Relaxed point defects in ZrTi4N6 (Cmcm)

Each is one defect in a periodic cell, named by the atoms that it adds and removes. Nearby atoms may have rearranged, and its site needn't be the most stable one. Unless it was free, the lattice is the bulk crystal's, which may come from another functional.

One interstitial H atom (HN36Ti24Zr6), relaxed in r2SCAN with the lattice free:
67
Lattice="0 0 15.2252 0.01 -9.8424 -30.4504 4.444 14.7591 45.6756" pbc="T T T"
Ti 0.01 -8.84 -20.823
N 0.044 -7.972 -19.036
Ti 0.01 -8.84 -17.249
Ti 0.023 -6.267 -15.906
N 0.015 -7.198 -13.918
N 0.017 -4.53 -12.747
Zr 0.011 -8.354 -11.423
N 0.017 -4.53 -10.1
N 0.015 -7.198 -8.929
Ti 0.021 -3.592 -8.327
Ti 0.023 -6.267 -6.941
N 0.004 -2.652 -6.327
Ti 1.495 -3.905 -5.612
N 0.006 -5.316 -5.153
N 1.481 -3.078 -3.811
N 0.006 -5.316 -2.468
Ti 1.495 -3.905 -2.01
N 0.004 -2.652 -1.294
Ti 1.482 -1.34 -0.69
N 0.004 -0.005 0.005
Ti 0.021 -3.592 0.706
N 1.493 -2.279 1.308
Ti 0.011 -1.008 2.036
N 1.488 0.387 2.479
Zr 1.499 -3.433 3.802
N 0.003 -1.854 3.802
N 1.488 0.387 5.125
Ti 0.011 -1.008 5.568
N 1.493 -2.279 6.295
Ti 1.481 1.327 6.901
N 0.004 -0.005 7.599
Ti 1.482 -1.34 8.294
N 1.49 2.251 8.867
Ti 3.002 0.933 9.468
N 1.482 -0.405 10.088
H 2.001 1.337 11.415
N 2.913 1.82 11.415
Zr 1.462 3.554 11.415
N 1.482 -0.405 12.741
Ti 3.002 0.933 13.361
N 1.49 2.251 13.962
Ti 2.974 3.589 14.537
N 1.489 4.916 15.229
Ti 1.481 1.327 15.928
N 2.977 2.644 16.523
Ti 1.487 3.914 17.262
N 2.974 5.312 17.699
Zr 2.977 1.461 19.027
N 1.496 3.066 19.027
N 2.974 5.312 20.355
Ti 1.487 3.914 20.793
N 2.977 2.644 21.531
Ti 2.971 6.236 22.125
N 1.489 4.916 22.825
Ti 2.974 3.589 23.517
N 2.975 7.187 24.12
N 2.977 4.524 25.303
Zr 2.962 8.36 26.64
N 2.977 4.524 27.976
N 2.975 7.187 29.16
N 2.971 9.828 30.467
Ti 2.971 6.236 31.155
Ti 2.968 8.838 32.459
N 2.973 7.99 34.252
Ti 2.968 8.838 36.046
N 2.971 9.828 38.038
Zr 4.434 13.26 41.865

One interstitial C atom (CN60Ti40Zr10), relaxed in r2SCAN with the lattice free:
111
Lattice="0 0 -15.2715 7.4418 -4.9291 15.2715 -7.4418 -4.9291 15.2715" pbc="T T T"
Ti 0 -1.021 -9.693
N -0.009 -0.012 -7.673
Ti -1.507 -1.348 -6.967
Ti 1.479 -1.324 -6.971
N -2.978 -2.669 -6.395
N -0.026 -2.669 -6.379
N 2.975 -2.654 -6.377
N 1.488 -3.07 -3.824
N 4.462 -3.07 -3.824
N -1.559 -3.035 -3.824
Zr -0.011 -1.482 -3.824
Ti -1.485 -3.909 -2.041
Ti 1.486 -3.884 -2.018
Ti 4.463 -3.884 -2.018
Ti -4.467 -4.021 -1.759
N -2.978 -2.669 -1.253
N -0.026 -2.669 -1.268
N 2.975 -2.654 -1.271
Ti -1.507 -1.348 -0.68
Ti 1.479 -1.324 -0.677
N -0.009 -0.012 0.025
Ti -2.975 -3.607 0.708
Ti 0.007 -3.619 0.716
Ti 2.975 -3.622 0.724
N -1.484 -2.277 1.304
N 1.476 -2.297 1.32
Ti 0 -1.021 2.046
N -5.964 -4.545 2.495
N -2.97 -4.545 2.495
N -0.007 -4.548 2.482
N 2.975 -4.546 2.48
N 5.957 -4.548 2.482
Zr -4.467 -3.468 3.812
Zr -1.491 -3.468 3.812
Zr 1.489 -3.442 3.812
Zr 4.461 -3.442 3.812
N -0.005 -1.865 3.812
N -5.964 -4.545 5.129
N -2.97 -4.545 5.129
N -0.007 -4.548 5.143
N 2.975 -4.546 5.144
N 5.957 -4.548 5.143
Ti -1.493 -5.95 5.578
Ti 1.486 -5.956 5.577
Ti 4.463 -5.956 5.577
Ti -4.467 -5.931 5.605
N -1.484 -2.277 6.32
N 1.476 -2.297 6.304
Ti -2.975 -3.607 6.916
Ti 0.007 -3.619 6.908
Ti 2.975 -3.622 6.9
N -4.467 -4.971 7.559
N -1.484 -4.941 7.599
N 1.49 -4.932 7.617
N 4.46 -4.932 7.617
Ti -2.971 -6.253 8.301
Ti 0.015 -6.277 8.304
Ti 2.975 -6.244 8.308
N -1.466 -7.598 8.893
N 1.486 -7.598 8.877
Ti -4.467 -4.021 9.383
Ti 1.486 -3.884 9.642
Ti 4.463 -3.884 9.642
Ti -1.485 -3.909 9.665
N -6.042 -5.382 10.053
N -2.892 -5.382 10.053
N -0.005 -5.298 10.104
N 2.975 -5.299 10.096
N 5.954 -5.298 10.104
N 0.066 -7.964 11.448
N 2.975 -7.856 11.448
Zr -4.467 -6.367 11.448
Zr -1.481 -6.411 11.448
Zr 1.446 -6.246 11.448
Zr 4.503 -6.246 11.448
C -4.467 -4.154 11.448
N -6.042 -5.382 12.842
N -2.892 -5.382 12.842
N -0.005 -5.298 12.792
N 2.975 -5.299 12.8
N 5.954 -5.298 12.792
Ti -0.007 -8.838 13.23
N -1.466 -7.598 14.003
N 1.486 -7.598 14.019
Ti -2.971 -6.253 14.595
Ti 0.015 -6.277 14.591
Ti 2.975 -6.244 14.587
N -4.467 -4.971 15.337
N -1.484 -4.941 15.297
N 1.49 -4.932 15.279
N 4.46 -4.932 15.279
Ti -1.5 -8.548 15.987
Ti 1.483 -8.536 15.98
N -2.969 -7.226 16.592
N -0.008 -7.206 16.576
N 2.975 -7.217 16.59
Ti -1.493 -5.95 17.318
Ti 1.486 -5.956 17.319
Ti 4.463 -5.956 17.319
Ti -4.467 -5.931 17.29
Zr -0.001 -8.397 19.084
N -4.467 -6.796 19.084
N -1.488 -6.794 19.084
N 1.483 -6.796 19.084
N 4.466 -6.796 19.084
N -2.969 -7.226 21.575
N -0.008 -7.206 21.591
N 2.975 -7.217 21.577
Ti -1.5 -8.548 22.18
Ti 1.483 -8.536 22.187
Ti -0.007 -8.838 24.937

One interstitial Co atom (CoN60Ti40Zr10), relaxed in r2SCAN with the lattice free:
111
Lattice="0 0 -15.2129 7.4481 -4.9353 15.2129 -7.4481 -4.9353 15.2129" pbc="T T T"
Ti -0.001 -1.01 -9.622
Ti -1.492 -1.325 -6.9
Ti 1.485 -1.323 -6.905
N -2.98 -2.651 -6.294
N -0.005 -2.658 -6.313
N 2.975 -2.663 -6.332
N -4.473 -3.079 -3.813
N -1.49 -3.074 -3.813
N 1.489 -3.073 -3.813
N 4.461 -3.073 -3.813
Zr -0.006 -1.481 -3.813
Ti -4.473 -3.929 -2.038
Ti -1.491 -3.922 -2.044
Ti 1.488 -3.926 -2.05
Ti 4.462 -3.926 -2.05
N -2.98 -2.651 -1.332
N -0.005 -2.658 -1.314
N 2.975 -2.663 -1.294
Ti -1.492 -1.325 -0.726
Ti 1.485 -1.323 -0.721
Ti -2.986 -3.611 0.662
Ti -0.016 -3.591 0.68
Ti 2.975 -3.616 0.688
N -1.486 -2.272 1.251
N 1.478 -2.272 1.277
Ti -0.001 -1.01 1.996
N -5.971 -4.549 2.444
N -2.975 -4.549 2.444
N -0.003 -4.533 2.449
N 2.975 -4.472 2.432
N 5.952 -4.533 2.449
Co 2.975 -5.719 3.793
Zr -4.473 -3.548 3.793
Zr -1.523 -3.468 3.793
Zr 1.457 -3.359 3.793
Zr 4.493 -3.359 3.793
N -0.034 -1.842 3.793
N -5.971 -4.549 5.143
N -2.975 -4.549 5.143
N -0.003 -4.533 5.138
N 5.952 -4.533 5.138
N 2.975 -4.472 5.155
Ti -4.473 -5.941 5.62
Ti -1.498 -5.946 5.591
Ti 1.442 -5.921 5.644
Ti 4.508 -5.921 5.644
N -1.486 -2.272 6.336
N 1.478 -2.272 6.31
Ti -2.986 -3.611 6.925
Ti -0.016 -3.591 6.907
Ti 2.975 -3.616 6.899
N -4.473 -4.934 7.612
N -1.5 -4.931 7.614
N 1.475 -4.932 7.615
N 4.475 -4.932 7.615
Ti -2.983 -6.258 8.308
Ti -0.006 -6.261 8.313
Ti 2.975 -6.28 8.311
N -1.493 -7.593 8.9
N 1.482 -7.586 8.919
Ti -4.473 -3.929 9.624
Ti -1.491 -3.922 9.631
Ti 1.488 -3.926 9.637
Ti 4.462 -3.926 9.637
N -5.965 -5.334 10.074
N -2.982 -5.334 10.074
N -0.003 -5.326 10.078
N 2.975 -5.322 10.078
N 5.953 -5.326 10.078
N -0.009 -8.01 11.4
Zr -4.473 -6.409 11.4
Zr -1.492 -6.417 11.4
Zr 1.488 -6.428 11.4
Zr 4.462 -6.428 11.4
N -5.965 -5.334 12.726
N -2.982 -5.334 12.726
N -0.003 -5.326 12.722
N 2.975 -5.322 12.722
N 5.953 -5.326 12.722
Ti -0.007 -8.858 13.169
N -1.493 -7.593 13.899
N 1.482 -7.586 13.881
Ti -2.983 -6.258 14.492
Ti -0.006 -6.261 14.487
Ti 2.975 -6.28 14.489
N -4.473 -4.934 15.187
N -1.5 -4.931 15.186
N 1.475 -4.932 15.185
N 4.475 -4.932 15.185
Ti -1.482 -8.526 15.893
Ti 1.488 -8.546 15.875
N 2.975 -7.206 16.397
N -2.976 -7.207 16.49
N -0.012 -7.207 16.464
Ti -4.473 -5.941 17.18
Ti -1.498 -5.946 17.209
Ti 1.442 -5.921 17.156
Ti 4.508 -5.921 17.156
Zr 0.024 -8.403 19.006
N 1.488 -6.876 19.006
N 4.462 -6.876 19.006
N -1.464 -6.777 19.006
N -4.473 -6.746 19.006
N -2.976 -7.207 21.523
N -0.012 -7.207 21.549
N 2.975 -7.206 21.616
Ti -1.482 -8.526 22.12
Ti 1.488 -8.546 22.138
N 0.002 -9.867 22.827
Ti -0.007 -8.858 24.844
N 0.002 -9.867 30.399

One interstitial B atom (BN60Ti40Zr10), relaxed in r2SCAN with the lattice free:
111
Lattice="0 0 -15.2002 7.4432 -4.9117 15.2002 -7.4432 -4.9117 15.2002" pbc="T T T"
Ti 0.01 -0.979 -9.624
N 0.007 -0.008 -7.601
Ti -1.478 -1.33 -6.905
Ti 1.497 -1.34 -6.916
N -2.969 -2.658 -6.296
N 0.007 -2.658 -6.309
N 2.981 -2.666 -6.333
N -4.462 -3.083 -3.807
N -1.485 -3.083 -3.807
N 1.495 -3.086 -3.807
N 4.467 -3.086 -3.807
Zr 0.011 -1.502 -3.807
Ti -4.462 -3.928 -2.046
Ti -1.485 -3.922 -2.038
Ti 1.493 -3.936 -2.013
Ti 4.468 -3.936 -2.013
N -2.969 -2.658 -1.319
N 0.007 -2.658 -1.305
N 2.981 -2.666 -1.282
Ti -1.478 -1.33 -0.709
Ti 1.497 -1.34 -0.698
N 0.007 -0.008 -0.013
Ti -2.988 -3.597 0.668
Ti -0.018 -3.566 0.68
Ti 2.981 -3.61 0.674
N -1.485 -2.275 1.295
N 1.495 -2.294 1.315
Ti 0.01 -0.979 2.01
N -5.953 -4.511 2.463
N -2.972 -4.511 2.463
N -0.019 -4.504 2.476
N 5.98 -4.504 2.476
N 2.981 -4.634 2.579
B 2.981 -5.732 3.793
Zr -4.462 -3.553 3.793
Zr -1.517 -3.4 3.793
Zr 1.437 -3.378 3.793
Zr 4.524 -3.378 3.793
N -0.031 -1.835 3.793
N 2.981 -4.634 5.007
N -5.953 -4.511 5.123
N -2.972 -4.511 5.123
N -0.019 -4.504 5.11
N 5.98 -4.504 5.11
Ti -4.462 -5.942 5.591
Ti -1.492 -5.89 5.576
Ti 1.426 -5.876 5.74
Ti 4.536 -5.876 5.74
N -1.485 -2.275 6.291
N 1.495 -2.294 6.271
Ti -2.988 -3.597 6.918
Ti -0.018 -3.566 6.906
Ti 2.981 -3.61 6.912
N -4.462 -4.925 7.594
N -1.489 -4.92 7.599
N 1.488 -4.918 7.608
N 4.474 -4.918 7.608
Ti -2.978 -6.251 8.284
Ti 2.981 -6.271 8.304
Ti -0.004 -6.242 8.295
N -1.488 -7.569 8.891
N 1.487 -7.569 8.905
Ti -4.462 -3.928 9.632
Ti -1.485 -3.922 9.623
Ti 1.493 -3.936 9.598
Ti 4.468 -3.936 9.598
N -5.948 -5.33 10.06
N -2.976 -5.33 10.06
N -0.005 -5.321 10.071
N 2.981 -5.314 10.075
N 5.966 -5.321 10.071
N 0.003 -7.995 11.393
Zr -4.462 -6.424 11.393
Zr -1.492 -6.414 11.393
Zr 1.489 -6.396 11.393
Zr 4.472 -6.396 11.393
N -5.948 -5.33 12.726
N -2.976 -5.33 12.726
N -0.005 -5.321 12.715
N 2.981 -5.314 12.711
N 5.966 -5.321 12.715
Ti 0.003 -8.834 13.163
N -1.488 -7.569 13.895
N 1.487 -7.569 13.881
Ti -2.978 -6.251 14.502
Ti 2.981 -6.271 14.482
Ti -0.004 -6.242 14.491
N -4.462 -4.925 15.193
N -1.489 -4.92 15.187
N 1.488 -4.918 15.178
N 4.474 -4.918 15.178
Ti -1.464 -8.478 15.88
Ti 1.506 -8.509 15.868
N 2.981 -7.169 16.42
N -2.977 -7.206 16.515
N 0.003 -7.186 16.495
Ti 1.426 -5.876 17.046
Ti 4.536 -5.876 17.046
Ti -4.462 -5.942 17.195
Ti -1.492 -5.89 17.21
Zr 0.035 -8.312 18.993
N -4.462 -6.757 18.993
N -1.45 -6.746 18.993
N 1.704 -6.63 18.993
N 4.257 -6.63 18.993
N -2.977 -7.206 21.472
N 0.003 -7.186 21.491
N 2.981 -7.169 21.567
Ti -1.464 -8.478 22.106
Ti 1.506 -8.509 22.118
Ti 0.003 -8.834 24.824

One interstitial F atom (FN60Ti40Zr10), relaxed in r2SCAN with the lattice free:
111
Lattice="0 -0.1296 -15.4075 7.4226 -4.8204 15.3652 -7.4225 -4.8204 15.3653" pbc="T T T"
Ti -0.029 -1.268 -9.911
Ti 1.504 -1.32 -6.996
Ti -1.494 -1.282 -6.843
N -0.014 -2.67 -6.442
N 2.971 -2.66 -6.396
N -2.88 -2.431 -5.983
N 1.487 -3.025 -3.858
N 4.455 -3.025 -3.858
N -1.431 -3.05 -3.797
N -4.452 -3.039 -3.756
Zr 0.018 -1.415 -3.814
Ti -4.452 -3.971 -1.977
Ti 1.493 -3.956 -2.007
Ti 4.449 -3.956 -2.007
Ti -1.475 -3.949 -2
N -2.963 -2.657 -1.32
N 0.008 -2.656 -1.324
N 2.971 -2.659 -1.334
Ti -1.483 -1.345 -0.714
Ti 1.489 -1.346 -0.713
N 1.487 -4.943 -0.063
N 4.454 -4.943 -0.063
N 0.002 -0.001 -0.008
Ti -2.968 -3.604 0.647
Ti 0.003 -3.604 0.641
Ti 2.971 -3.592 0.643
N -1.478 -2.288 1.253
N 1.487 -2.289 1.263
Ti 0.006 -0.997 1.931
N -5.936 -4.57 2.423
N -2.967 -4.57 2.423
N 0.003 -4.563 2.43
N 2.971 -4.569 2.437
N 5.939 -4.563 2.43
Zr -1.467 -3.527 3.73
Zr -4.452 -3.428 3.738
Zr 1.488 -3.508 3.768
Zr 4.454 -3.508 3.768
N 0.001 -1.907 3.779
N -5.975 -4.645 5.053
N -2.929 -4.645 5.053
N 0.001 -4.592 5.143
N 2.971 -4.603 5.147
N 5.941 -4.592 5.143
Ti 1.498 -6.099 5.399
Ti 4.443 -6.099 5.399
Ti -4.452 -6.106 5.499
Ti -1.452 -6.089 5.454
N 1.464 -2.351 6.31
N -1.531 -2.325 6.315
Ti -2.973 -3.733 6.683
Ti -0.025 -3.654 6.869
Ti 2.971 -3.7 6.866
N -4.452 -5.191 7.356
N -7.385 -4.883 7.626
N -1.519 -4.883 7.626
N 1.493 -4.918 7.686
N 4.448 -4.918 7.686
F -4.452 -3.033 7.979
Ti -2.985 -6.141 8.369
Ti 0.013 -6.102 8.522
Ti 2.971 -6.04 8.628
N -1.467 -7.49 8.923
N 1.399 -7.252 9.382
Ti 1.473 -3.676 9.844
Ti 4.468 -3.676 9.844
Ti -1.511 -3.675 9.878
Ti -4.452 -3.635 9.971
N -5.914 -5.156 10.114
N -2.99 -5.156 10.114
N -0.052 -5.135 10.191
N 2.971 -5.099 10.238
N 5.993 -5.135 10.191
Zr 1.458 -6.279 11.532
Zr 4.483 -6.279 11.532
Zr -4.452 -6.245 11.506
N -0.051 -7.87 11.568
Zr -1.499 -6.235 11.552
N -5.932 -5.199 12.859
N -2.972 -5.199 12.859
N 0 -5.197 12.867
N 2.971 -5.198 12.866
N 5.941 -5.197 12.867
Ti -0.006 -8.769 13.365
N -1.489 -7.477 14.041
N 1.482 -7.478 14.046
Ti 2.971 -6.156 14.645
Ti -2.97 -6.166 14.652
Ti 0.001 -6.166 14.651
N -4.452 -4.821 15.354
N -1.483 -4.822 15.357
Ti -1.484 -8.424 16.006
Ti 1.487 -8.424 16.012
N -2.968 -7.11 16.629
N -0.003 -7.108 16.618
N 2.971 -7.117 16.632
Ti -4.452 -5.827 17.349
Ti -1.487 -5.817 17.296
Ti 1.482 -5.799 17.285
Ti 4.459 -5.799 17.285
Zr -0.014 -8.347 19.095
N -4.452 -6.753 19.123
N -1.482 -6.728 19.145
N 1.429 -6.699 19.08
N 4.513 -6.699 19.08
N 2.971 -7.269 21.194
N -2.945 -7.171 21.675
N 0.05 -7.145 21.681
Ti 1.492 -8.553 22.048
Ti -1.456 -8.474 22.234
Ti 0.03 -8.495 25.243

One interstitial He atom (HeN60Ti40Zr10), relaxed in r2SCAN with the lattice free:
111
Lattice="0 -0.0102 -15.1917 7.4451 -4.9207 15.1883 -7.4451 -4.9207 15.1883" pbc="T T T"
Ti 0.005 -1.038 -9.617
Ti -1.485 -1.335 -6.882
Ti 1.494 -1.327 -6.87
N -2.976 -2.662 -6.292
N 0.002 -2.659 -6.283
N 2.978 -2.641 -6.263
N -4.467 -3.079 -3.785
N -1.49 -3.081 -3.787
N 1.487 -3.083 -3.794
N 4.469 -3.083 -3.794
Zr -0.001 -1.491 -3.79
Ti -4.467 -3.952 -1.978
Ti -1.49 -3.935 -2.011
Ti 1.489 -3.913 -2.049
Ti 4.467 -3.913 -2.049
N -2.978 -2.659 -1.292
N -0.003 -2.665 -1.29
N 2.978 -2.659 -1.301
Ti -1.495 -1.336 -0.701
Ti 1.49 -1.337 -0.699
N 0.004 -0.013 0.002
Ti -2.982 -3.619 0.696
Ti 0.004 -3.62 0.701
Ti 2.978 -3.624 0.707
N -1.481 -2.289 1.28
N 1.487 -2.292 1.292
Ti 0.009 -1.027 2.013
N 2.978 -4.498 2.43
N -5.958 -4.559 2.469
N -2.976 -4.559 2.469
N 0.006 -4.558 2.463
N 5.95 -4.558 2.463
Zr -4.467 -3.483 3.798
Zr -1.477 -3.499 3.799
Zr 1.494 -3.433 3.798
Zr 4.463 -3.433 3.798
N -2.88 -1.942 3.795
N 0.007 -1.864 3.805
He 2.978 -5.806 3.887
N -5.955 -4.552 5.141
N -2.979 -4.552 5.141
N 0.004 -4.54 5.142
N 5.952 -4.54 5.142
N 2.978 -4.417 5.195
Ti -4.467 -5.957 5.558
Ti -1.494 -5.959 5.571
Ti 1.45 -5.917 5.661
Ti 4.506 -5.917 5.661
N -1.488 -2.274 6.329
N 1.48 -2.259 6.342
Ti -2.987 -3.605 6.903
Ti -0.011 -3.596 6.918
Ti 2.978 -3.593 6.927
N -4.467 -4.927 7.608
N -1.486 -4.927 7.614
N 1.49 -4.929 7.609
N 4.467 -4.929 7.609
N 7.442 -4.927 7.614
Ti -0.004 -6.255 8.307
Ti 2.978 -6.261 8.294
Ti -2.983 -6.248 8.319
N -1.491 -7.58 8.906
N 1.487 -7.583 8.897
Ti -1.489 -3.911 9.641
Ti 1.489 -3.941 9.599
Ti 4.467 -3.941 9.599
Ti -4.467 -3.894 9.667
N -5.959 -5.314 10.073
N -2.975 -5.314 10.073
N -0.001 -5.323 10.08
N 2.978 -5.329 10.08
N 5.957 -5.323 10.08
N 0.001 -8.002 11.401
Zr -4.467 -6.418 11.392
Zr -1.488 -6.412 11.398
Zr 1.49 -6.41 11.405
Zr 4.466 -6.41 11.405
N -5.959 -5.325 12.721
N -2.975 -5.325 12.721
N 0 -5.321 12.727
N 2.978 -5.322 12.734
N 5.956 -5.321 12.727
Ti 0.001 -8.856 13.178
N -1.486 -7.586 13.898
N 1.489 -7.579 13.896
Ti -2.978 -6.257 14.49
Ti 0.006 -6.257 14.487
Ti 2.978 -6.252 14.493
N -4.467 -4.933 15.19
N -1.493 -4.934 15.191
N 1.486 -4.933 15.189
N 4.47 -4.933 15.189
Ti -1.493 -8.541 15.89
Ti 1.493 -8.54 15.885
N -2.976 -7.212 16.48
N -0.008 -7.21 16.469
N 2.978 -7.213 16.497
Ti 1.451 -5.982 17.248
Ti 4.506 -5.982 17.248
Ti -4.467 -5.922 17.169
Ti -1.498 -5.947 17.201
Zr -0.012 -8.42 18.988
N 1.391 -6.863 18.984
N -4.467 -6.768 18.992
N -1.496 -6.785 18.994
N -2.969 -7.179 21.531
N -0.001 -7.195 21.518
N 2.978 -7.197 21.481
Ti -1.478 -8.516 22.106
Ti 1.498 -8.526 22.092
Ti 0 -8.832 24.829

One interstitial O atom (N60OTi40Zr10), relaxed in r2SCAN with the lattice free:
111
Lattice="0 -0.0877 -15.3492 7.4285 -4.8572 15.3206 -7.4285 -4.8572 15.3206" pbc="T T T"
Ti 0.003 -1.196 -9.851
Ti -1.508 -1.301 -6.928
Ti 1.488 -1.258 -6.907
N -3.016 -2.644 -6.386
N -0.026 -2.597 -6.349
N 3.002 -2.597 -6.349
N -4.39 -3.081 -3.765
N -1.486 -3.055 -3.834
N 4.462 -3.055 -3.834
N 1.488 -3.024 -3.807
Zr 0 -1.458 -3.825
Ti 1.488 -3.935 -2.061
Ti -4.452 -3.967 -1.985
Ti -1.482 -3.949 -1.997
Ti 4.457 -3.949 -1.997
N -2.965 -2.667 -1.301
N 0.002 -2.664 -1.318
N 2.973 -2.664 -1.318
Ti 1.488 -1.359 -0.703
Ti -1.485 -1.346 -0.704
N 0.003 -0.011 0.001
Ti -2.968 -3.606 0.665
Ti 0.006 -3.61 0.663
Ti 2.969 -3.61 0.663
N -1.476 -2.292 1.264
N 1.488 -2.291 1.276
Ti 0.008 -0.995 1.956
N -5.941 -4.566 2.449
N -2.97 -4.566 2.442
N 5.946 -4.566 2.442
N 0.006 -4.566 2.451
N 2.969 -4.566 2.451
Zr -4.433 -3.47 3.792
Zr -1.471 -3.523 3.759
Zr 1.488 -3.515 3.798
Zr 4.446 -3.523 3.759
N 0.007 -1.914 3.795
N -5.941 -4.628 5.091
N -2.92 -4.626 5.109
N 5.895 -4.626 5.109
N 0.021 -4.598 5.184
N 2.954 -4.598 5.184
Ti -1.47 -6.072 5.447
Ti 1.488 -6.088 5.447
Ti 4.445 -6.072 5.447
Ti -4.456 -6.053 5.47
N 1.488 -2.275 6.328
N -1.494 -2.27 6.371
Ti -2.975 -3.653 6.797
Ti 0.02 -3.617 6.929
Ti 2.955 -3.617 6.929
O 1.488 -6.738 7.313
N -4.461 -4.864 7.619
N -1.442 -4.911 7.652
N 4.417 -4.911 7.652
N 1.488 -4.563 7.892
Ti -2.945 -6.158 8.393
Ti 0.031 -6.123 8.496
Ti 2.945 -6.123 8.496
N -1.437 -7.501 8.935
N 1.488 -7.41 9.455
Ti -1.493 -3.75 9.791
Ti 1.488 -3.763 9.752
Ti 4.468 -3.75 9.791
Ti -4.461 -3.736 9.848
N -5.941 -5.224 10.133
N -2.958 -5.229 10.129
N 5.934 -5.229 10.129
N -0.02 -5.19 10.188
N 2.995 -5.19 10.188
Zr 1.488 -6.394 11.513
Zr -4.453 -6.315 11.496
Zr -1.492 -6.287 11.517
Zr 4.468 -6.287 11.517
N -0.063 -7.938 11.556
N -2.968 -5.252 12.833
N 5.943 -5.252 12.833
N -5.941 -5.245 12.83
N 0.003 -5.242 12.837
N 2.973 -5.242 12.837
Ti -0.001 -8.824 13.336
N -1.488 -7.524 14.019
N 1.488 -7.515 14.003
Ti -2.968 -6.203 14.617
Ti 0.006 -6.201 14.61
Ti 2.969 -6.201 14.61
N -4.456 -4.868 15.321
N -1.483 -4.859 15.307
N 1.488 -4.863 15.313
N 4.459 -4.859 15.307
Ti -1.485 -8.463 15.986
Ti 1.488 -8.475 15.996
N -2.977 -7.15 16.584
N -0.001 -7.148 16.585
N 2.977 -7.148 16.585
Ti -4.461 -5.852 17.277
Ti -1.491 -5.864 17.275
Ti 1.488 -5.865 17.29
Ti 4.467 -5.864 17.275
Zr -0.02 -8.327 19.112
N -4.46 -6.771 19.115
N -1.542 -6.746 19.052
N 1.488 -6.748 19.052
N 4.518 -6.746 19.052
N -0.128 -7.366 21.246
N 3.104 -7.366 21.246
N -2.96 -7.127 21.692
Ti -1.478 -8.51 22.118
Ti 1.488 -8.527 22.087
N 0.008 -9.721 22.94
Ti 0.008 -8.593 25.169

One interstitial Fe atom (FeN60Ti40Zr10, net moment 1.9 μB), relaxed in r2SCAN with the lattice free:
111
Lattice="0 0 -15.2176 7.4495 -4.9361 15.2176 -7.4495 -4.9361 15.2176" pbc="T T T"
Ti 0.002 -1.012 -9.625
N 0.006 -0.005 -7.601
Ti -1.489 -1.333 -6.905
Ti 1.492 -1.336 -6.905
N -2.976 -2.662 -6.294
N 0 -2.668 -6.311
N 2.981 -2.67 -6.327
N -4.469 -3.089 -3.814
N -1.485 -3.085 -3.814
N 1.494 -3.085 -3.814
N 4.468 -3.085 -3.814
Zr 0 -1.493 -3.814
Ti -4.469 -3.941 -2.04
Ti -1.485 -3.934 -2.046
Ti 1.493 -3.938 -2.048
Ti 4.468 -3.938 -2.048
N -2.976 -2.662 -1.334
N 0 -2.668 -1.317
N 2.981 -2.67 -1.302
Ti -1.489 -1.333 -0.723
Ti 1.492 -1.336 -0.723
N 0.006 -0.005 -0.027
Ti -2.985 -3.619 0.659
Ti -0.015 -3.594 0.678
Ti 2.981 -3.634 0.684
N -1.476 -2.286 1.249
N 1.481 -2.282 1.276
Ti 0.002 -1.012 1.997
N -5.968 -4.564 2.442
N -2.969 -4.564 2.442
N 0.001 -4.54 2.449
N 2.981 -4.478 2.44
N 5.96 -4.54 2.449
Fe 2.981 -5.771 3.795
Zr -4.469 -3.612 3.795
Zr -1.513 -3.472 3.795
Zr 1.46 -3.362 3.795
Zr 4.502 -3.362 3.795
N -0.031 -1.848 3.795
N -5.968 -4.564 5.147
N -2.969 -4.564 5.147
N 0.001 -4.54 5.14
N 2.981 -4.478 5.149
N 5.96 -4.54 5.14
Ti -4.469 -5.957 5.63
Ti -1.49 -5.949 5.593
Ti 1.448 -5.921 5.68
Ti 4.513 -5.921 5.68
N -1.476 -2.286 6.34
N 1.481 -2.282 6.313
Ti -2.985 -3.619 6.931
Ti -0.015 -3.594 6.912
Ti 2.981 -3.634 6.905
N -4.469 -4.947 7.616
N -1.494 -4.941 7.616
N 1.48 -4.941 7.624
N 4.481 -4.941 7.624
Ti -2.98 -6.272 8.312
Ti 0.001 -6.27 8.312
Ti 2.981 -6.295 8.318
N -1.489 -7.604 8.906
N 1.487 -7.598 8.924
Ti -4.469 -3.941 9.63
Ti -1.485 -3.934 9.635
Ti 1.493 -3.938 9.637
Ti 4.468 -3.938 9.637
N -5.961 -5.345 10.077
N -2.977 -5.345 10.077
N -0.001 -5.337 10.082
N 2.981 -5.333 10.083
N 5.962 -5.337 10.082
N -0.003 -8.021 11.403
Zr -4.469 -6.427 11.403
Zr -1.488 -6.429 11.403
Zr 1.492 -6.438 11.403
Zr 4.469 -6.438 11.403
N -5.961 -5.345 12.73
N -2.977 -5.345 12.73
N -0.001 -5.337 12.724
N 2.981 -5.333 12.724
N 5.962 -5.337 12.724
Ti -0.004 -8.87 13.172
N -1.489 -7.604 13.9
N 1.487 -7.598 13.883
Ti -2.98 -6.272 14.494
Ti 0.001 -6.27 14.495
Ti 2.981 -6.295 14.489
N -4.469 -4.947 15.191
N -1.494 -4.941 15.191
N 1.48 -4.941 15.183
N 4.481 -4.941 15.183
Ti 1.497 -8.555 15.876
Ti -1.473 -8.53 15.895
N 2.981 -7.216 16.404
N -2.969 -7.218 16.494
N -0.012 -7.222 16.467
Ti 1.448 -5.921 17.127
Ti 4.513 -5.921 17.127
Ti -4.469 -5.957 17.177
Ti -1.49 -5.949 17.214
Zr 0.025 -8.408 19.012
N 1.506 -6.893 19.012
N 4.455 -6.893 19.012
N -1.457 -6.784 19.012
N -4.469 -6.75 19.012
N -2.969 -7.218 21.53
N -0.012 -7.222 21.558
N 2.981 -7.216 21.621
Ti 1.497 -8.555 22.148
Ti -1.473 -8.53 22.129
Ti -0.004 -8.87 24.853
